Relaxed structures from a DFT study of an O vacancy in amorphous In-Ga oxide (In:Ga = 1:2)

They can include metastable forms and reference structures, such as a clean host or a free molecule. Learned potentials proposed many of the starting structures, and made any amorphous part.

A periodic cell (Ga48In24O107, charge +2), relaxed in HSE06:
179
Lattice="13.0655 0 0 0 13.0655 0 0 0 13.0655" pbc="T T T"
In 10.838 3.126 0.038
O 11.879 0.228 0.098
O 4.188 7.787 0.281
O 7.268 8.941 0.298
Ga 1.682 10.085 0.262
Ga 5.371 6.297 0.437
O 3.828 5.269 0.536
O 11.99 8.067 0.466
O 7.578 4.069 0.591
Ga 7.562 2.236 0.652
O 3.857 2.517 0.713
O 1.326 0.986 0.978
O 9.348 1.921 1.037
O 11.609 5.271 1.046
Ga 0.432 5.134 1.21
O 1.655 8.503 1.239
O 11.101 10.908 1.226
In 3.343 0.514 1.377
O 7.798 12.109 1.364
Ga 12.495 12.173 1.503
O 1.092 11.302 1.639
Ga 3.331 3.954 1.709
O 6.667 6.611 1.669
O 11.774 2.532 1.869
O 1.497 3.858 1.954
Ga 3.347 8.227 2.047
Ga 9.377 11.245 2.028
Ga 7.596 5.094 2.1
Ga 7.215 8.515 2.147
O 5.504 9.361 2.129
O 6.568 1.74 2.18
Ga 12.776 8.06 2.168
O 4.944 12.388 2.259
Ga 10.468 1.425 2.506
O 0.502 6.426 2.543
O 8.85 9.568 2.526
Ga 6.687 12.987 2.587
In 0.637 2.039 2.696
Ga 10.948 5.708 2.808
O 9.201 5.305 2.904
O 12.639 0.091 3.038
O 11.052 7.537 2.978
O 10.019 12.707 2.955
O 3.807 6.838 3.067
Ga 4.761 10.724 3.081
O 3.12 9.86 3.152
O 2.626 0.989 3.326
Ga 1.424 10.53 3.285
O 4.159 3.648 3.361
O 13.059 9.371 3.425
Ga 5.85 2.85 3.516
O 6.951 4.277 3.636
O 7.722 7.759 3.848
Ga 9.61 8.351 3.927
O 11.872 4.729 4.032
O 7.545 12.675 4.149
O 10.188 1.96 4.272
In 0.575 5.833 4.579
O 12.888 2.097 4.698
O 5.218 11.163 4.789
Ga 0.008 0.169 4.85
O 5.49 1.676 4.89
In 8.37 5.394 4.88
Ga 3.841 6.984 4.867
O 0.941 11.38 4.868
In 9.539 0.128 4.992
O 1.658 4.159 4.968
Ga 11.297 3.298 5.084
Ga 3.45 4.053 5.072
O 10.207 9.668 5.091
In 12.129 10.254 5.109
In 3.456 0.766 5.178
O 9.748 6.931 5.325
O 2.058 7.219 5.262
Ga 6.784 8.059 5.492
O 4.941 8.299 5.532
Ga 6.984 11.577 5.513
O 4.435 5.423 5.777
O 7.353 9.781 5.759
O 11.64 12.394 5.795
O 9.678 4.123 5.874
O 1.405 0.573 6.045
O 7.01 6.349 6.123
O 3.272 2.62 6.291
O 12.689 6.462 6.338
In 4.393 10.113 6.395
O 8.861 11.832 6.365
Ga 6.486 1.7 6.45
In 1.031 2.706 6.522
O 8.357 1.526 6.558
Ga 10.858 6.751 6.741
O 3.7 12.389 6.697
O 12.163 3.535 6.798
O 6.904 3.67 6.808
O 12.947 9.417 6.804
O 6.497 12.734 6.909
In 9.066 9.746 7.009
In 1.705 11.731 7.035
Ga 8.706 3.275 7.136
Ga 5.883 5.236 7.148
In 1.395 7.948 7.054
O 2.54 9.805 7.29
Ga 11.572 12.371 7.732
O 10.424 8.239 7.758
O 5.428 1.583 7.939
O 1.588 4.651 7.962
Ga 12.928 5.354 8.027
O 7.521 8.518 7.995
Ga 3.935 2.588 8.092
Ga 4.997 12.693 8.093
In 8.41 12.999 8.086
O 10.512 0.686 8.208
O 11.059 5.61 8.203
Ga 11.834 9.292 8.238
O 5.124 10.721 8.201
O 10.679 10.78 8.207
O 4.41 4.364 8.328
O 3.105 7.376 8.292
O 0.179 11.98 8.344
O 0.346 1.899 8.464
In 11.516 2.577 8.595
O 0.367 7.081 8.745
O 3.019 1.231 8.837
O 9.566 3.28 8.779
Ga 2.966 5.595 8.764
O 6.386 5.937 8.845
O 8.153 11.144 9.108
Ga 7.772 7.159 9.198
In 6.525 9.857 9.453
In 3.112 9.074 9.566
O 7.728 1.139 9.656
Ga 1.524 1.474 9.758
O 12.454 4.316 9.844
O 12.565 9.435 9.889
O 5.251 12.844 9.937
Ga 10.774 5.536 10.043
O 9.002 6.132 10.062
O 2.402 10.977 10.073
Ga 8.78 2.508 10.278
In 5.514 4.7 10.35
In 9.777 10.824 10.299
Ga 0.14 7.781 10.427
In 0.341 11.387 10.413
O 3.489 5.515 10.548
Ga 6.132 1.277 10.593
O 7.701 8.492 10.594
O 11.384 12.076 10.617
O 4.834 9.416 10.672
O 4.923 2.676 10.797
O 7.478 3.632 10.846
O 0.851 0.319 11.008
O 2.015 2.846 11.034
O 11.782 6.799 11.079
O 1.829 8.077 11.101
In 3.994 11.761 11.244
O 10.189 1.885 11.319
Ga 0.56 4.023 11.271
Ga 10.572 0.143 11.815
O 10.328 4.715 11.827
O 10.093 9.457 11.828
In 8.222 5.273 11.907
O 6.199 5.951 11.906
O 9.066 12.152 11.896
Ga 3.564 2.238 11.965
O 6.029 11.342 12.083
In 2.747 6.553 12.182
Ga 8.559 8.431 12.2
O 3.586 0.424 12.322
O 12.738 2.836 12.328
O 6.91 1.091 12.389
O 0.142 10.437 12.356
O 0.985 5.391 12.503
Ga 0.355 1.15 12.554
Ga 7.41 12.348 12.625
Ga 11.05 6.536 12.774
In 5.312 9.538 12.825
O 9.238 6.892 12.942
Ga 11.562 9.748 12.899
O 3.387 10.595 12.965

A periodic cell (Ga48In24O107, charge +2), relaxed in r2SCAN:
179
Lattice="13.0655 0 0 0 13.0655 0 0 0 13.0655" pbc="T T T"
O 11.9 0.214 0.083
O 4.293 7.715 0.053
O 7.337 8.953 0.235
Ga 1.838 10.115 0.42
O 7.48 4.096 0.478
O 12.218 8.041 0.491
Ga 7.604 2.267 0.627
O 3.851 2.69 0.658
O 1.347 0.73 0.874
O 9.411 2.037 0.995
O 11.637 5.24 1.026
O 2.894 5.763 1.091
Ga 0.537 5.174 1.212
In 3.475 0.462 1.282
O 6.591 6.569 1.291
O 11.283 10.915 1.376
O 7.902 12.186 1.402
Ga 12.687 12.237 1.53
Ga 3.248 4.056 1.729
O 2.109 8.76 1.672
O 11.923 2.49 1.785
Ga 3.431 7.457 1.808
O 1.186 11.235 1.82
O 1.429 3.748 1.922
Ga 7.477 5.144 1.995
Ga 7.221 8.472 2.046
O 5.562 9.414 2.046
Ga 9.487 11.295 2.067
O 6.602 1.771 2.17
Ga 12.599 7.941 2.3
O 5.024 12.371 2.286
Ga 10.536 1.492 2.423
O 8.832 9.672 2.546
In 0.809 1.925 2.561
O 0.524 6.413 2.586
Ga 6.753 13.01 2.647
Ga 10.817 5.613 2.694
O 9.122 5.056 2.821
O 10.906 7.451 2.906
O 10.143 12.794 2.926
O 12.727 0.243 3.1
Ga 4.85 10.68 3.127
O 2.736 1.059 3.152
O 4.263 6.894 3.267
Ga 1.603 10.164 3.305
O 4.079 3.662 3.365
Ga 5.8 2.894 3.464
O 7.858 7.532 3.489
O 0.091 9.104 3.55
O 6.758 4.425 3.562
Ga 9.523 8.388 3.859
O 11.772 4.728 3.996
O 3.294 10.153 3.971
O 10.341 2.025 4.214
O 7.679 12.709 4.173
In 0.528 5.783 4.594
In 8.141 5.697 4.707
O 5.464 1.672 4.821
O 1.553 3.991 4.793
O 5.568 11.052 4.766
O 0.926 11.223 4.787
Ga 0.14 12.866 4.826
In 9.66 0.202 4.963
Ga 3.939 7.012 5.008
O 10.271 9.707 4.972
In 3.378 0.846 5.083
Ga 10.894 3.553 5.091
Ga 3.366 4.041 5.073
In 12.223 10.13 5.127
O 2.096 7.119 5.254
O 9.623 7.064 5.323
Ga 7.196 11.472 5.515
O 1.247 1.002 5.566
O 9.393 4.341 5.841
O 11.681 12.392 5.805
O 4.33 5.355 5.915
O 4.818 8.302 5.969
O 7.531 9.623 5.981
In 4.116 10.264 6.074
O 6.873 6.387 6.193
O 3.249 2.628 6.346
O 12.563 6.461 6.264
O 9.004 11.852 6.299
Ga 6.502 1.631 6.364
O 8.411 1.59 6.499
O 11.972 3.155 6.526
Ga 6.559 8.16 6.549
In 0.994 2.83 6.57
O 3.671 12.424 6.551
Ga 10.733 6.756 6.689
O 6.76 3.577 6.829
O 12.956 9.322 6.842
O 6.648 12.729 6.829
In 9.345 9.841 6.935
In 1.465 7.962 7.015
Ga 8.585 3.36 7.137
Ga 5.816 5.16 7.137
O 1.397 4.744 7.547
O 2.555 9.79 7.474
Ga 11.672 12.329 7.728
O 10.385 8.215 7.806
O 5.391 1.455 7.852
In 2.188 11.877 7.936
Ga 12.842 5.502 8.022
O 5.096 10.715 8.009
Ga 5.17 12.596 7.958
In 8.533 13.034 8.039
Ga 3.896 2.402 8.146
O 10.968 5.543 8.078
O 10.591 0.643 8.225
O 10.854 10.717 8.219
O 3.078 7.212 8.312
Ga 11.927 9.108 8.322
O 6.887 8.326 8.355
O 0.263 12.124 8.438
O 0.406 2.04 8.487
In 11.492 2.577 8.539
O 4.173 4.195 8.555
Ga 2.745 5.428 8.639
O 2.912 0.913 8.739
O 9.521 3.271 8.737
O 0.217 7.233 8.661
O 6.358 5.701 8.829
O 8.246 11.12 8.909
In 3.209 9.013 9.483
In 6.511 10.089 9.513
O 7.764 1.122 9.616
Ga 7.518 7.105 9.598
O 12.411 4.352 9.683
Ga 1.504 1.415 9.779
O 5.405 12.665 9.848
O 2.447 11.068 9.943
Ga 10.786 5.556 9.967
O 9.044 6.177 10.023
O 12.655 9.402 9.971
Ga 8.825 2.467 10.271
In 5.677 4.451 10.305
O 1.981 5.342 10.288
In 9.724 10.631 10.317
Ga 0.285 7.731 10.46
O 8.142 8.901 10.525
In 0.296 11.331 10.499
Ga 6.211 1.091 10.614
O 4.981 2.47 10.625
O 11.354 11.952 10.627
O 4.831 9.538 10.674
O 7.57 3.615 10.906
O 0.885 0.233 11.011
O 2.12 2.732 10.977
O 11.825 6.833 11
Ga 0.706 4.149 11.062
O 1.971 8.092 11.102
In 4.055 11.755 11.209
O 10.248 1.832 11.274
O 6.805 6.553 11.372
O 10.449 4.689 11.729
Ga 10.584 0.07 11.785
O 9.059 12.101 11.842
Ga 3.663 2.3 11.927
O 4.549 5.187 11.923
In 8.428 5.265 11.917
In 2.718 6.311 12.029
O 10.266 9.487 12.008
O 12.844 2.836 12.09
O 6.099 11.344 12.071
Ga 8.71 8.454 12.23
O 3.811 0.478 12.282
O 6.973 1.064 12.391
Ga 0.361 1.16 12.489
O 0.775 5.439 12.49
O 0.315 10.438 12.466
Ga 11.233 6.537 12.736
Ga 7.472 12.319 12.686
Ga 5.638 6.441 12.799
In 5.318 9.607 12.939
In 11.001 3.13 13.014
O 9.416 6.902 12.953
Ga 11.729 9.765 13.027
O 3.458 10.754 12.991

A periodic cell (Ga48In24O107, charge +2), relaxed in HSE06:
179
Lattice="13.0655 0 0 0 13.0655 0 0 0 13.0655" pbc="T T T"
O 11.923 0.186 0.077
O 4.306 7.733 0.059
O 7.333 8.944 0.234
Ga 1.827 10.117 0.404
O 7.503 4.094 0.476
O 12.2 8.037 0.497
Ga 7.612 2.269 0.638
O 3.844 2.709 0.654
O 1.408 0.786 0.842
O 9.416 2.045 1.011
O 11.63 5.245 1.031
O 2.925 5.767 1.088
Ga 0.512 5.153 1.23
In 3.506 0.506 1.295
O 6.587 6.566 1.289
O 11.249 10.9 1.357
O 7.9 12.198 1.412
Ga 12.632 12.206 1.541
Ga 3.243 4.063 1.74
O 2.123 8.782 1.671
O 11.928 2.478 1.764
Ga 3.435 7.465 1.799
O 1.152 11.237 1.79
O 1.429 3.758 1.964
Ga 7.477 5.146 1.987
Ga 7.221 8.483 2.049
O 5.579 9.447 2.05
Ga 9.47 11.299 2.072
O 6.602 1.778 2.178
Ga 12.595 7.933 2.298
O 5.026 12.387 2.306
Ga 10.542 1.497 2.428
In 0.819 1.907 2.52
O 0.518 6.409 2.591
O 8.825 9.679 2.557
Ga 10.814 5.614 2.699
Ga 6.754 13.02 2.656
O 9.116 5.08 2.822
O 10.907 7.449 2.909
O 10.149 12.793 2.924
O 12.73 0.244 3.075
Ga 4.852 10.693 3.14
O 2.743 1.067 3.155
O 4.24 6.937 3.28
Ga 1.606 10.175 3.275
O 4.085 3.678 3.373
Ga 5.801 2.903 3.474
O 7.861 7.541 3.488
O 0.101 9.107 3.527
O 6.771 4.424 3.555
Ga 9.527 8.386 3.853
O 11.77 4.727 3.993
O 3.285 10.199 3.972
O 10.347 2.016 4.217
O 7.681 12.702 4.177
In 0.528 5.794 4.599
In 8.145 5.707 4.699
O 0.9 11.233 4.747
O 5.461 1.686 4.83
O 1.563 4.03 4.826
O 5.575 11.037 4.781
Ga 0.125 12.875 4.811
In 9.657 0.198 4.956
Ga 3.936 7.021 5.022
O 10.303 9.702 4.956
In 3.357 0.85 5.089
Ga 10.891 3.555 5.085
Ga 3.372 4.05 5.082
In 12.253 10.105 5.118
O 2.097 7.115 5.29
O 9.627 7.062 5.319
O 1.226 1.031 5.525
Ga 7.193 11.48 5.531
O 9.385 4.334 5.829
O 11.681 12.404 5.801
O 4.344 5.359 5.92
O 4.823 8.313 5.973
O 7.544 9.634 6.014
In 4.12 10.272 6.084
O 6.884 6.395 6.187
O 3.238 2.625 6.338
O 12.552 6.437 6.259
O 9.005 11.862 6.3
Ga 6.5 1.637 6.368
O 8.407 1.59 6.502
O 11.968 3.159 6.519
Ga 6.565 8.165 6.549
In 0.984 2.837 6.558
O 3.651 12.428 6.556
Ga 10.737 6.757 6.687
O 6.765 3.579 6.841
O 12.977 9.305 6.83
O 6.654 12.744 6.835
In 9.383 9.853 6.894
In 1.492 7.965 7.045
Ga 8.588 3.357 7.132
Ga 5.836 5.17 7.131
O 2.581 9.785 7.499
O 1.388 4.726 7.57
Ga 11.682 12.333 7.718
O 5.377 1.46 7.845
O 10.403 8.234 7.776
Ga 12.836 5.497 8.016
O 5.115 10.738 7.993
In 2.208 11.859 7.971
Ga 5.178 12.61 7.965
In 8.541 13.04 8.041
Ga 3.88 2.399 8.132
O 10.967 5.555 8.085
O 10.599 0.638 8.228
O 10.857 10.723 8.201
Ga 11.934 9.129 8.304
O 3.072 7.204 8.352
O 6.867 8.3 8.36
O 0.273 12.099 8.427
O 0.397 2.032 8.469
In 11.492 2.575 8.516
O 4.147 4.177 8.577
O 2.899 0.918 8.736
O 9.525 3.252 8.73
Ga 2.73 5.416 8.661
O 0.232 7.215 8.653
O 6.347 5.688 8.836
O 8.237 11.15 8.937
In 3.209 9 9.522
In 6.516 10.069 9.473
O 7.758 1.124 9.614
Ga 7.514 7.09 9.601
O 12.397 4.337 9.681
Ga 1.487 1.41 9.767
O 12.68 9.39 9.943
O 5.386 12.684 9.857
Ga 10.79 5.55 9.972
O 9.049 6.173 10.02
O 2.451 11.059 9.96
Ga 8.821 2.464 10.268
In 5.665 4.435 10.298
O 1.972 5.314 10.308
In 9.698 10.635 10.33
Ga 0.287 7.719 10.444
O 8.138 8.909 10.512
In 0.284 11.321 10.493
Ga 6.212 1.093 10.624
O 11.341 11.929 10.63
O 4.988 2.472 10.66
O 4.848 9.557 10.655
O 7.57 3.626 10.888
O 0.865 0.222 10.99
O 2.102 2.702 10.989
O 11.845 6.81 11.009
Ga 0.689 4.132 11.069
O 1.971 8.055 11.101
In 4.065 11.755 11.218
O 10.219 1.812 11.295
O 6.835 6.579 11.384
O 10.442 4.677 11.736
Ga 10.588 0.056 11.788
Ga 3.649 2.28 11.93
O 4.566 5.232 11.891
In 8.428 5.259 11.906
O 9.065 12.09 11.871
In 2.712 6.283 12.036
O 10.256 9.469 11.99
O 12.824 2.808 12.074
O 6.082 11.362 12.112
Ga 8.692 8.441 12.213
O 3.831 0.471 12.304
O 6.992 1.07 12.394
O 0.301 10.402 12.445
Ga 0.374 1.145 12.481
O 0.791 5.395 12.516
Ga 11.225 6.535 12.738
Ga 7.472 12.325 12.696
Ga 5.647 6.467 12.789
O 9.413 6.896 12.93
In 5.32 9.619 12.949
In 10.994 3.111 13.001
Ga 11.712 9.75 13.013
O 3.447 10.725 12.959

A periodic cell (Ga48In24O107, charge +2), relaxed in r2SCAN:
179
Lattice="13.0655 0 0 0 13.0655 0 0 0 13.0655" pbc="T T T"
O 11.945 0.321 0.063
O 4.288 7.753 0.188
Ga 1.751 10.022 0.218
Ga 5.332 6.205 0.307
O 7.308 8.994 0.306
O 3.738 5.262 0.474
O 12.001 8.073 0.497
Ga 7.592 2.233 0.642
O 7.503 4.068 0.585
O 3.868 2.501 0.755
O 1.307 0.907 0.973
O 9.394 1.957 0.975
O 11.509 5.253 1.109
O 1.887 8.36 1.058
O 11.172 10.968 1.21
Ga 0.334 5.098 1.327
O 7.832 12.084 1.347
In 3.344 0.463 1.376
Ga 12.642 12.241 1.418
O 6.638 6.595 1.545
O 1.174 11.238 1.621
Ga 3.305 3.967 1.703
O 11.83 2.538 1.857
O 1.48 3.845 1.988
Ga 3.542 8.232 2.029
Ga 9.442 11.255 2.016
Ga 7.51 5.088 2.103
Ga 7.197 8.492 2.104
O 5.43 9.293 2.118
O 6.595 1.733 2.175
O 4.977 12.353 2.217
Ga 12.596 8.021 2.255
Ga 10.486 1.452 2.469
O 8.853 9.592 2.531
O 0.447 6.455 2.597
Ga 6.714 12.972 2.558
In 0.67 2.019 2.73
Ga 10.854 5.668 2.848
O 9.116 5.265 2.92
O 10.03 12.744 2.938
O 12.691 0.063 3.032
O 10.938 7.509 3.007
O 3.853 6.792 3.06
Ga 4.749 10.718 3.074
O 3.123 9.822 3.178
O 2.632 0.966 3.326
Ga 1.431 10.504 3.294
O 4.128 3.637 3.362
O 13.045 9.356 3.41
Ga 5.815 2.825 3.492
O 6.855 4.298 3.649
O 7.659 7.761 3.796
Ga 9.538 8.387 3.949
O 11.835 4.709 4.041
O 7.55 12.702 4.137
O 10.155 2.003 4.232
In 0.55 5.807 4.606
O 12.853 2.082 4.728
O 5.224 11.185 4.768
Ga 0.018 0.158 4.855
O 5.474 1.68 4.897
O 1.641 4.103 4.901
In 8.311 5.372 4.89
Ga 3.826 6.973 4.859
O 0.951 11.356 4.877
In 9.547 0.157 4.972
Ga 11.272 3.285 5.113
Ga 3.432 4.039 5.079
O 10.182 9.685 5.106
In 12.111 10.27 5.108
In 3.452 0.768 5.196
O 9.649 6.965 5.334
O 2.049 7.192 5.261
Ga 6.753 8.093 5.449
O 4.91 8.31 5.509
Ga 6.983 11.611 5.502
O 7.338 9.799 5.744
O 4.4 5.413 5.832
O 11.634 12.405 5.789
O 9.662 4.15 5.884
O 1.414 0.569 6.052
O 6.971 6.397 6.094
O 3.284 2.636 6.339
O 12.614 6.488 6.311
O 8.844 11.856 6.343
In 4.411 10.132 6.396
Ga 6.475 1.73 6.457
In 1.014 2.719 6.543
O 8.35 1.567 6.563
Ga 10.786 6.777 6.731
O 3.704 12.362 6.691
O 12.121 3.53 6.835
O 6.884 3.72 6.831
O 12.966 9.435 6.799
O 6.478 12.773 6.899
In 9.028 9.779 7.047
Ga 5.86 5.304 7.11
In 1.385 7.913 7.058
In 1.71 11.701 7.053
Ga 8.71 3.307 7.165
O 2.562 9.754 7.315
Ga 11.588 12.401 7.736
O 1.5 4.658 7.769
O 10.385 8.263 7.775
O 5.45 1.64 7.979
Ga 12.831 5.322 7.989
O 7.473 8.537 8.015
Ga 4.978 12.722 8.095
In 8.423 13.018 8.07
O 10.52 0.713 8.21
Ga 3.914 2.591 8.152
O 10.971 5.634 8.186
Ga 11.831 9.293 8.218
O 5.138 10.749 8.204
O 10.697 10.804 8.175
O 0.191 12.01 8.349
O 3.086 7.291 8.357
O 0.393 1.904 8.499
O 4.266 4.374 8.585
In 11.556 2.582 8.71
O 0.308 7.082 8.712
O 3.057 1.144 8.824
O 9.577 3.304 8.795
O 6.406 5.921 8.802
Ga 2.717 5.545 8.851
O 8.197 11.126 9.059
Ga 7.774 7.19 9.211
In 3.091 9.077 9.52
In 6.528 9.92 9.507
O 7.77 1.113 9.682
Ga 1.572 1.414 9.777
O 12.473 4.372 9.816
O 12.534 9.453 9.881
O 5.296 12.819 9.927
Ga 10.775 5.548 10.04
O 2.424 11.024 9.993
O 8.974 6.134 10.082
In 5.758 4.508 10.22
Ga 8.857 2.463 10.277
In 9.828 10.823 10.278
Ga 0.135 7.791 10.399
In 0.368 11.376 10.415
Ga 6.18 1.208 10.634
O 2.278 5.412 10.633
O 7.693 8.503 10.63
O 4.807 9.408 10.641
O 11.429 12.086 10.582
O 4.991 2.628 10.822
O 7.579 3.582 10.898
O 0.886 0.285 11.036
O 2.068 2.712 11.112
O 11.749 6.856 11.063
O 1.779 8.248 11.113
O 10.338 1.9 11.236
Ga 0.823 4.255 11.205
In 4.009 11.742 11.206
Ga 10.655 0.152 11.798
O 10.348 4.741 11.82
O 6.151 5.852 11.773
O 10.127 9.476 11.844
O 6.158 11.271 11.935
O 9.13 12.179 11.867
Ga 3.627 2.208 12.002
In 8.247 5.29 11.953
Ga 8.604 8.451 12.214
O 3.703 0.391 12.342
O 12.875 3.003 12.269
O 6.939 1.047 12.409
In 2.459 6.764 12.437
O 0.183 10.449 12.371
Ga 0.44 1.298 12.501
Ga 7.471 12.304 12.607
O 0.768 5.545 12.687
In 5.352 9.512 12.747
Ga 11.088 6.518 12.777
Ga 11.603 9.765 12.913
O 3.453 10.606 12.947
O 9.261 6.908 12.972
In 10.954 3.146 13.056

A periodic cell (Ga48In24O107, charge +2), relaxed in HSE06:
179
Lattice="13.0655 0 0 0 13.0655 0 0 0 13.0655" pbc="T T T"
O 11.961 0.297 0.062
O 4.304 7.756 0.166
Ga 1.746 10.012 0.204
Ga 5.336 6.208 0.293
O 7.297 8.988 0.293
O 3.735 5.288 0.499
O 11.981 8.074 0.509
Ga 7.594 2.234 0.649
O 7.524 4.067 0.584
O 3.876 2.528 0.753
O 1.344 0.952 0.967
O 9.393 1.967 0.991
O 1.916 8.356 1.043
O 11.513 5.262 1.12
O 11.146 10.956 1.193
In 3.367 0.51 1.391
Ga 0.333 5.111 1.353
O 7.831 12.101 1.354
Ga 12.605 12.209 1.425
O 6.633 6.591 1.54
O 1.141 11.222 1.601
Ga 3.299 3.98 1.711
O 11.826 2.522 1.846
O 1.477 3.857 2.014
Ga 3.563 8.249 2.018
Ga 9.428 11.256 2.014
Ga 7.512 5.091 2.097
Ga 7.183 8.499 2.093
O 5.421 9.301 2.116
O 6.592 1.737 2.181
O 4.974 12.37 2.241
Ga 12.562 8.025 2.269
Ga 10.48 1.452 2.47
O 8.84 9.599 2.527
O 0.425 6.469 2.622
Ga 6.713 12.979 2.567
In 0.667 2.011 2.708
O 9.11 5.283 2.919
Ga 10.85 5.67 2.852
O 10.036 12.737 2.935
O 12.708 0.05 3.019
O 10.916 7.509 3.01
O 3.852 6.831 3.08
Ga 4.744 10.727 3.073
O 3.115 9.847 3.159
O 2.645 0.977 3.334
Ga 1.421 10.51 3.277
O 4.129 3.654 3.371
O 13.031 9.369 3.402
Ga 5.812 2.836 3.498
O 6.868 4.295 3.64
O 7.651 7.782 3.788
Ga 9.524 8.394 3.947
O 11.831 4.712 4.042
O 7.552 12.687 4.14
O 10.169 1.977 4.239
In 0.546 5.814 4.622
O 12.872 2.079 4.698
Ga 0.018 0.161 4.844
O 5.238 11.147 4.773
O 5.47 1.692 4.9
O 1.642 4.13 4.933
In 8.323 5.373 4.883
Ga 3.825 6.985 4.874
O 0.95 11.355 4.867
In 9.544 0.138 4.963
Ga 11.274 3.277 5.096
Ga 3.43 4.051 5.088
O 10.199 9.682 5.097
In 12.123 10.263 5.112
In 3.442 0.791 5.205
O 9.646 6.966 5.337
O 2.051 7.187 5.292
Ga 6.752 8.098 5.438
O 4.914 8.308 5.542
Ga 6.986 11.598 5.508
O 4.404 5.417 5.84
O 7.361 9.791 5.755
O 11.643 12.398 5.784
O 9.648 4.135 5.867
O 1.407 0.573 6.046
O 6.977 6.397 6.067
O 3.272 2.647 6.341
O 12.61 6.477 6.315
O 8.854 11.854 6.346
In 4.398 10.134 6.397
Ga 6.475 1.723 6.455
In 1.007 2.727 6.536
O 8.345 1.56 6.564
Ga 10.791 6.772 6.727
O 3.701 12.377 6.684
O 12.111 3.497 6.807
O 6.884 3.714 6.84
O 12.968 9.422 6.791
O 6.491 12.775 6.893
In 9.055 9.768 7.03
In 1.711 11.714 7.036
Ga 5.884 5.308 7.091
In 1.403 7.931 7.074
Ga 8.708 3.297 7.155
O 2.562 9.777 7.32
Ga 11.59 12.388 7.728
O 1.489 4.668 7.786
O 10.406 8.264 7.756
O 5.433 1.63 7.959
Ga 12.84 5.353 8.007
O 7.516 8.523 8.018
Ga 4.992 12.717 8.085
In 8.43 13.012 8.065
O 10.528 0.698 8.213
Ga 3.91 2.595 8.154
O 10.979 5.629 8.186
Ga 11.843 9.291 8.216
O 5.173 10.757 8.169
O 10.699 10.795 8.178
O 0.195 11.995 8.337
O 3.065 7.305 8.395
O 0.391 1.924 8.496
O 4.25 4.367 8.62
In 11.556 2.587 8.669
O 0.3 7.106 8.707
O 3.043 1.169 8.835
O 9.582 3.273 8.782
O 6.414 5.908 8.79
Ga 2.71 5.545 8.872
O 8.197 11.133 9.075
Ga 7.78 7.171 9.216
In 6.543 9.887 9.45
In 3.087 9.073 9.565
O 7.763 1.105 9.671
Ga 1.56 1.436 9.781
O 12.464 4.372 9.819
O 12.55 9.454 9.871
O 5.275 12.825 9.925
Ga 10.789 5.545 10.047
O 2.427 11.008 10.034
O 8.986 6.121 10.081
In 5.771 4.496 10.209
Ga 8.857 2.446 10.27
In 9.823 10.836 10.281
Ga 0.136 7.795 10.401
In 0.369 11.379 10.412
Ga 6.179 1.199 10.634
O 2.251 5.418 10.646
O 7.67 8.48 10.626
O 4.839 9.411 10.607
O 11.427 12.075 10.594
O 5.007 2.626 10.836
O 7.593 3.586 10.872
O 0.88 0.29 11.026
O 2.065 2.713 11.127
O 11.762 6.848 11.073
O 1.778 8.226 11.123
Ga 0.812 4.252 11.22
In 4.006 11.764 11.224
O 10.306 1.883 11.268
Ga 10.656 0.142 11.808
O 10.354 4.739 11.836
O 6.156 5.817 11.771
O 10.115 9.474 11.826
In 8.254 5.275 11.944
O 9.128 12.174 11.879
Ga 3.63 2.214 12.003
O 6.121 11.304 11.985
Ga 8.593 8.445 12.2
O 12.862 2.981 12.256
O 3.709 0.404 12.364
O 6.956 1.056 12.406
O 0.175 10.421 12.354
Ga 0.447 1.286 12.505
In 2.452 6.76 12.457
Ga 7.468 12.311 12.614
O 0.779 5.528 12.713
In 5.351 9.509 12.71
Ga 11.08 6.511 12.781
O 9.255 6.903 12.945
Ga 11.592 9.755 12.898
O 3.445 10.582 12.917
In 10.955 3.135 13.052
